Relaxed structures: P4/mmm NbIr(101) on R3m NiS(11-20)

5 cells of NbIr(101) on 4 of NiS(11-20), with [1-1-1] along [1-10-1]; the film is strained by +2.4% and −2.7% in the plane and +0.3% along its normal. The learned potential PET-MAD placed the film on the substrate, for up to three pairs of terminations. DFT then relaxed up to 6 Å on each side of the interface, with the rest of the substrate held and the rest of the film rigid, and the same atoms of each slab alone.

The interface (30 Ir, 30 Nb, 36 Ni and 36 S atoms), relaxed in r2SCAN+rVV10:
132
Lattice="-1.0392 5.4683 0 -12.4705 0 0 0 0 40.32" pbc="T T F"
S -12.414 0.907 6.814
S -9.296 0.907 6.814
S -6.178 0.907 6.814
S -3.061 0.907 6.814
Ni -11.931 4.934 7.574
Ni -8.814 4.934 7.574
Ni -5.696 4.934 7.574
Ni -2.579 4.934 7.574
Ni -10.776 1.765 8.199
Ni -7.658 1.765 8.199
Ni -4.541 1.765 8.199
Ni -1.423 1.765 8.199
S -10.393 3.82 8.524
S -7.276 3.82 8.524
S -4.158 3.82 8.524
S -1.04 3.82 8.524
S -10.907 0.944 10.212
S -7.789 0.944 10.212
S -4.671 0.944 10.212
S -1.554 0.944 10.212
Ni -10.425 4.749 10.548
Ni -7.308 4.749 10.548
Ni -4.19 4.749 10.548
Ni -1.073 4.749 10.548
Ni -12.474 1.44 11.78
Ni -9.356 1.44 11.78
Ni -6.239 1.44 11.78
Ni -3.121 1.44 11.78
S -12.024 3.628 11.78
S -8.906 3.628 11.78
S -5.789 3.628 11.78
S -2.671 3.628 11.78
Ni -10.396 4.748 13.027
Ni -7.278 4.748 13.027
Ni -4.16 4.748 13.027
Ni -1.043 4.748 13.027
S -10.985 0.92 13.373
S -7.867 0.92 13.373
S -4.75 0.92 13.373
S -1.632 0.92 13.373
S -13.06 3.643 14.905
S -9.936 3.645 14.909
S -6.815 3.636 14.905
S -3.708 3.636 14.924
Ni -11.446 2.022 15.273
Ni -8.321 2.013 15.266
Ni -5.209 2.011 15.309
Ni -2.094 2.01 15.269
Ni -11.415 4.188 16.492
Ni -8.288 4.186 16.466
Ni -5.175 4.175 16.528
Ni -2.068 4.174 16.477
S -9.988 0.912 16.555
S -6.877 0.898 16.581
S -3.763 0.899 16.592
S -0.635 0.896 16.55
Ni -8.376 2.078 17.738
Ni -11.466 2.033 17.762
Ni -5.244 2.006 17.839
Ni -2.131 2.04 17.752
S -12.986 3.641 18.015
S -6.74 3.638 18.034
S -3.648 3.736 18.141
S -9.878 3.77 18.107
Ni -3.496 5.112 19.747
S -11.453 1.028 19.774
Ni -9.922 5.018 19.817
S -5.194 0.95 19.927
Ni -13.279 4.495 19.881
Ni -7.313 4.511 19.858
S -8.312 1.745 19.968
S -1.992 1.836 20.046
Nb -12.518 2.448 21.549
Nb -2.742 3.529 21.608
Nb -5.484 4.692 21.563
Nb -7.235 0.373 21.702
Nb -9.962 1.378 21.678
Ir -4.962 2.109 22.008
Ir -7.708 3.101 22.003
Ir -2.311 0.728 22.141
Ir -10.439 4.038 22.106
Ir -13.116 5.202 22.212
Ir -8.555 0.798 24.048
Ir -1.481 2.986 23.991
Ir -4.193 4.091 23.999
Ir -6.876 5.167 23.957
Ir -11.268 1.901 24.065
Nb -0.988 0.251 24.329
Nb -3.73 1.377 24.274
Nb -6.365 2.44 24.251
Nb -9.006 3.493 24.266
Nb -11.722 4.596 24.303
Ir -2.582 0.178 26.486
Nb -10.168 0.725 26.486
Ir -5.284 1.272 26.486
Nb -0.4 1.819 26.486
Ir -7.986 2.366 26.486
Nb -3.102 2.912 26.486
Ir -10.688 3.459 26.486
Nb -5.804 4.006 26.486
Ir -0.919 4.553 26.486
Nb -8.506 5.1 26.486
Nb -4.177 0.085 28.786
Ir -11.763 0.632 28.786
Nb -6.879 1.179 28.786
Ir -1.994 1.725 28.786
Nb -9.58 2.272 28.786
Ir -4.696 2.819 28.786
Nb -12.282 3.366 28.786
Ir -7.398 3.913 28.786
Nb -2.514 4.46 28.786
Ir -10.1 5.006 28.786
Nb -0.943 0.518 30.995
Nb -3.645 1.611 30.995
Nb -6.347 2.705 30.995
Nb -9.049 3.799 30.995
Nb -11.751 4.892 30.995
Ir -8.522 1.03 31.261
Ir -11.224 2.124 31.261
Ir -1.456 3.217 31.261
Ir -4.158 4.311 31.261
Ir -6.86 5.404 31.261
Ir -2.291 1.057 33.251
Ir -4.992 2.15 33.251
Ir -7.694 3.244 33.251
Ir -10.396 4.338 33.251
Ir -13.098 5.431 33.251
Nb -7.165 0.511 33.466
Nb -9.867 1.604 33.466
Nb -12.569 2.698 33.466
Nb -2.8 3.792 33.466
Nb -5.502 4.885 33.466

The strained slab of P4/mmm NbIr(101) alone (30 Ir and 30 Nb atoms), relaxed in r2SCAN+rVV10:
60
Lattice="-1.0392 5.4683 0 -12.4705 0 0 0 0 25.6" pbc="T T F"
Nb -7.218 0.132 6.914
Nb -9.918 1.224 6.914
Nb -12.62 2.317 6.914
Nb -2.854 3.413 6.915
Nb -5.557 4.508 6.914
Ir -2.335 0.674 7.225
Ir -5.037 1.769 7.225
Ir -7.739 2.861 7.225
Ir -10.441 3.953 7.225
Ir -13.143 5.046 7.224
Ir -8.567 0.722 9.185
Ir -11.269 1.815 9.185
Ir -1.501 2.909 9.184
Ir -4.203 4.003 9.185
Ir -6.905 5.097 9.185
Nb -0.965 0.157 9.438
Nb -3.666 1.251 9.439
Nb -6.369 2.345 9.439
Nb -9.072 3.439 9.438
Nb -11.773 4.532 9.438
Ir -2.603 0.067 11.651
Nb -10.189 0.614 11.651
Ir -5.305 1.161 11.651
Nb -0.421 1.708 11.651
Ir -8.007 2.254 11.651
Nb -3.123 2.801 11.651
Ir -10.709 3.348 11.651
Nb -5.825 3.895 11.651
Ir -0.94 4.442 11.651
Nb -8.527 4.988 11.651
Ir -11.784 0.52 13.951
Nb -6.899 1.067 13.951
Ir -2.015 1.614 13.951
Nb -9.601 2.161 13.951
Ir -4.717 2.708 13.951
Nb -12.303 3.255 13.951
Ir -7.419 3.801 13.951
Nb -2.535 4.348 13.951
Ir -10.121 4.895 13.951
Nb -5.237 5.442 13.951
Nb -0.964 0.406 16.16
Nb -3.666 1.5 16.16
Nb -6.368 2.594 16.16
Nb -9.07 3.687 16.16
Nb -11.772 4.781 16.16
Ir -8.543 0.918 16.426
Ir -11.245 2.012 16.426
Ir -1.477 3.106 16.426
Ir -4.179 4.199 16.426
Ir -6.88 5.293 16.426
Ir -2.312 0.945 18.416
Ir -5.013 2.039 18.416
Ir -7.715 3.133 18.416
Ir -10.417 4.226 18.416
Ir -13.119 5.32 18.416
Nb -7.186 0.399 18.632
Nb -9.888 1.493 18.632
Nb -12.59 2.587 18.632
Nb -2.821 3.68 18.632
Nb -5.523 4.774 18.632

The interface (30 Ir, 30 Nb, 36 Ni and 36 S atoms), relaxed in r2SCAN+rVV10:
132
Lattice="-1.0392 5.4683 0 -12.4705 0 0 0 0 40.32" pbc="T T F"
S -10.705 3.626 7.015
S -7.588 3.626 7.015
S -4.47 3.626 7.015
S -1.353 3.626 7.015
Ni -12.292 2.309 7.668
Ni -9.174 2.309 7.668
Ni -6.057 2.309 7.668
Ni -2.939 2.309 7.668
S -10.778 0.957 8.568
S -7.66 0.957 8.568
S -4.542 0.957 8.568
S -1.425 0.957 8.568
Ni -10.527 4.643 8.984
Ni -7.41 4.643 8.984
Ni -4.292 4.643 8.984
Ni -1.174 4.643 8.984
Ni -12.41 1.426 10.232
Ni -9.292 1.426 10.232
Ni -6.175 1.426 10.232
Ni -3.057 1.426 10.232
S -12.106 3.626 10.267
S -8.988 3.626 10.267
S -5.87 3.626 10.267
S -2.753 3.626 10.267
Ni -10.432 4.761 11.479
Ni -7.315 4.761 11.479
Ni -4.197 4.761 11.479
Ni -1.079 4.761 11.479
S -10.985 0.92 11.828
S -7.867 0.92 11.828
S -4.75 0.92 11.828
S -1.632 0.92 11.828
S -13.063 3.654 13.377
S -9.946 3.654 13.377
S -6.828 3.654 13.377
S -3.71 3.654 13.377
Ni -11.435 2.014 13.724
Ni -8.317 2.014 13.724
Ni -5.199 2.014 13.724
Ni -2.082 2.014 13.724
S -6.807 0.89 14.926
S -9.959 0.874 14.96
S -3.713 0.917 14.986
Ni -11.442 4.151 14.958
Ni -8.303 4.165 14.953
Ni -5.187 4.192 14.974
Ni -2.064 4.193 14.989
S -0.624 0.903 15.068
Ni -11.419 1.968 16.23
Ni -8.309 1.988 16.163
Ni -5.188 2.039 16.211
Ni -2.139 2.077 16.239
S -9.942 3.612 16.508
S -13.005 3.62 16.615
S -6.798 3.605 16.561
S -3.684 3.768 16.589
S -7.862 0.736 17.938
S -4.856 0.935 18.143
S -10.91 0.928 18.226
S -1.993 1.394 18.41
Ni -10.433 4.724 18.388
Ni -7.235 4.694 18.409
Ni -13.085 4.59 18.61
Ni -4.178 5.01 18.588
Ni -3.681 2.363 19.399
S -8.858 3.496 19.391
Ni -12.573 1.372 19.475
Ni -6.51 1.346 19.579
Ni -9.073 1.371 19.558
S -5.619 3.538 19.82
S -2.473 4.292 19.798
S -11.936 3.365 19.945
Nb -2.173 0.671 21.264
Nb -10.225 4.103 21.428
Nb -12.961 5.099 21.417
Nb -7.678 2.942 21.456
Nb -4.945 1.759 21.615
Ir -12.522 2.245 21.945
Ir -2.768 3.28 21.896
Ir -5.389 4.654 21.918
Ir -7.109 0.226 21.954
Ir -9.816 1.267 22.002
Ir -0.857 0.167 23.76
Ir -3.521 1.231 23.845
Ir -11.663 4.549 23.829
Ir -6.256 2.355 23.869
Ir -8.948 3.455 23.857
Nb -8.448 0.731 24.14
Nb -1.394 2.928 24.112
Nb -4.058 4.002 24.12
Nb -6.768 5.082 24.134
Nb -11.171 1.85 24.154
Nb -11.703 0.246 26.321
Ir -6.818 0.793 26.321
Nb -1.934 1.34 26.321
Ir -9.52 1.887 26.321
Nb -4.636 2.433 26.321
Ir -12.222 2.98 26.321
Nb -7.338 3.527 26.321
Ir -2.454 4.074 26.321
Nb -10.04 4.621 26.321
Ir -5.156 5.167 26.321
Ir -10.108 0.34 28.621
Nb -5.224 0.886 28.621
Ir -0.34 1.433 28.621
Nb -7.926 1.98 28.621
Ir -3.042 2.527 28.621
Nb -10.628 3.074 28.621
Ir -5.744 3.62 28.621
Nb -0.859 4.167 28.621
Ir -8.445 4.714 28.621
Nb -3.561 5.261 28.621
Nb -8.457 0.454 30.831
Nb -11.159 1.547 30.831
Nb -1.391 2.641 30.831
Nb -4.093 3.735 30.831
Nb -6.795 4.828 30.831
Ir -3.58 1.035 31.096
Ir -6.282 2.129 31.096
Ir -8.984 3.222 31.096
Ir -11.686 4.316 31.096
Ir -1.917 5.41 31.096
Ir -9.812 1.008 33.086
Ir -12.514 2.102 33.086
Ir -2.745 3.195 33.086
Ir -5.447 4.289 33.086
Ir -8.149 5.383 33.086
Nb -2.236 0.461 33.302
Nb -4.937 1.554 33.302
Nb -7.639 2.648 33.302
Nb -10.341 3.742 33.302
Nb -13.043 4.835 33.302

The interface (30 Ir, 30 Nb, 36 Ni and 36 S atoms), relaxed in r2SCAN+rVV10:
132
Lattice="-1.0392 5.4683 0 -12.4705 0 0 0 0 40.32" pbc="T T F"
S -11.362 0.676 6.936
S -8.245 0.676 6.936
S -5.127 0.676 6.936
S -2.009 0.676 6.936
Ni -10.877 4.707 7.569
Ni -7.76 4.707 7.569
Ni -4.642 4.707 7.569
Ni -1.525 4.707 7.569
S -12.453 3.534 8.49
S -9.335 3.534 8.49
S -6.217 3.534 8.49
S -3.1 3.534 8.49
Ni -12.591 1.38 8.692
Ni -9.474 1.38 8.692
Ni -6.356 1.38 8.692
Ni -3.238 1.38 8.692
Ni -10.383 4.801 10.034
Ni -7.266 4.801 10.034
Ni -4.148 4.801 10.034
Ni -1.03 4.801 10.034
S -11.011 0.946 10.255
S -7.893 0.946 10.255
S -4.776 0.946 10.255
S -1.658 0.946 10.255
S -13.063 3.654 11.838
S -9.946 3.654 11.838
S -6.828 3.654 11.838
S -3.71 3.654 11.838
Ni -11.435 2.014 12.185
Ni -8.317 2.014 12.185
Ni -5.199 2.014 12.185
Ni -2.082 2.014 12.185
S -9.946 0.894 13.432
S -6.828 0.894 13.432
S -3.71 0.894 13.432
S -0.593 0.894 13.432
Ni -11.435 4.174 13.432
Ni -8.317 4.174 13.432
Ni -5.199 4.174 13.432
Ni -2.082 4.174 13.432
Ni -11.435 2.014 14.678
Ni -8.317 2.014 14.678
Ni -5.199 2.014 14.678
Ni -2.082 2.014 14.678
S -13.077 3.653 15.001
S -6.837 3.661 14.994
S -3.689 3.653 15.043
S -9.926 3.628 15.066
S -10.999 0.797 16.486
S -4.736 0.864 16.542
S -7.91 0.939 16.691
S -1.646 0.997 16.691
Ni -7.36 4.796 16.832
Ni -1.203 4.777 16.874
Ni -10.376 4.738 16.96
Ni -4.131 4.799 16.955
S -5.896 3.518 17.868
S -12.153 3.556 17.878
Ni -12.34 1.455 17.997
Ni -3.307 1.518 18.043
Ni -9.633 1.416 18.056
Ni -6.126 1.417 18.093
S -3.016 3.678 18.492
S -9.336 3.548 18.66
Ni -7.342 3.872 19.387
Ni -1.054 3.765 19.511
Ni -4.765 4.445 19.52
Ni -11.031 4.669 19.499
S -5.555 0.343 19.95
S -11.907 0.438 19.982
S -8.616 1.125 20.023
S -2.383 1.333 20.063
Nb -6.731 1.938 21.445
Nb -9.406 2.988 21.377
Nb -2.437 5.155 21.511
Nb -4.025 0.835 21.725
Nb -12.162 4.086 21.735
Ir -8.988 0.106 22.047
Ir -11.572 1.512 22.035
Ir -1.827 2.595 21.966
Ir -4.599 3.527 22.025
Ir -7.284 4.551 21.999
Ir -8.105 2.457 23.835
Ir -2.691 0.244 23.973
Ir -5.447 1.367 23.961
Ir -10.784 3.514 23.975
Ir -1.064 4.637 23.959
Nb -10.278 0.804 24.237
Nb -0.534 1.873 24.22
Nb -3.229 2.956 24.225
Nb -5.917 4.069 24.226
Nb -8.604 5.173 24.209
Nb -4.325 0.167 26.418
Ir -11.911 0.714 26.418
Nb -7.027 1.261 26.418
Ir -2.142 1.808 26.418
Nb -9.729 2.355 26.418
Ir -4.844 2.902 26.418
Nb -12.431 3.448 26.418
Ir -7.546 3.995 26.418
Nb -2.662 4.542 26.418
Ir -10.248 5.089 26.418
Ir -5.919 0.074 28.718
Nb -1.035 0.621 28.718
Ir -8.621 1.168 28.718
Nb -3.737 1.714 28.718
Ir -11.323 2.261 28.718
Nb -6.439 2.808 28.718
Ir -1.554 3.355 28.718
Nb -9.14 3.902 28.718
Ir -4.256 4.449 28.718
Nb -11.842 4.995 28.718
Nb -10.272 1.054 30.927
Nb -0.503 2.147 30.927
Nb -3.205 3.241 30.927
Nb -5.907 4.335 30.927
Nb -8.609 5.428 30.927
Ir -2.679 0.472 31.193
Ir -5.38 1.566 31.193
Ir -8.082 2.659 31.193
Ir -10.784 3.753 31.193
Ir -1.016 4.847 31.193
Ir -8.917 0.499 33.183
Ir -11.619 1.593 33.183
Ir -1.851 2.686 33.183
Ir -4.553 3.78 33.183
Ir -7.255 4.874 33.183
Nb -4.023 1.046 33.399
Nb -6.725 2.14 33.399
Nb -9.427 3.234 33.399
Nb -12.129 4.327 33.399
Nb -2.361 5.421 33.399
